Relaxed surfaces of Mg3In2Se6 (P-3m1)

Miller indices refer to the conventional cell with roughly a = 4.0 Å, c = 20.1 Å. A slab's termination, or an adsorbate's site, needn't be the most stable one. Unless it was free, the lattice is the bulk crystal's, which may come from another functional.

A (0001) slab (2 In, 3 Mg and 6 Se atoms), relaxed in r2SCAN:
11
Lattice="4.0083 0 0 -2.0041 3.4713 0 0 0 30.7976" pbc="T T F"
Se 2.004 1.157 7.17
In 0 0 8.423
Se 0 0 10.922
Mg 0 2.314 12.264
Se 2.004 1.157 13.851
Mg 0 0 15.399
Se 0 2.314 16.947
Mg 2.004 1.157 18.533
Se 0 0 19.876
In 0 0 22.375
Se 0 2.314 23.628
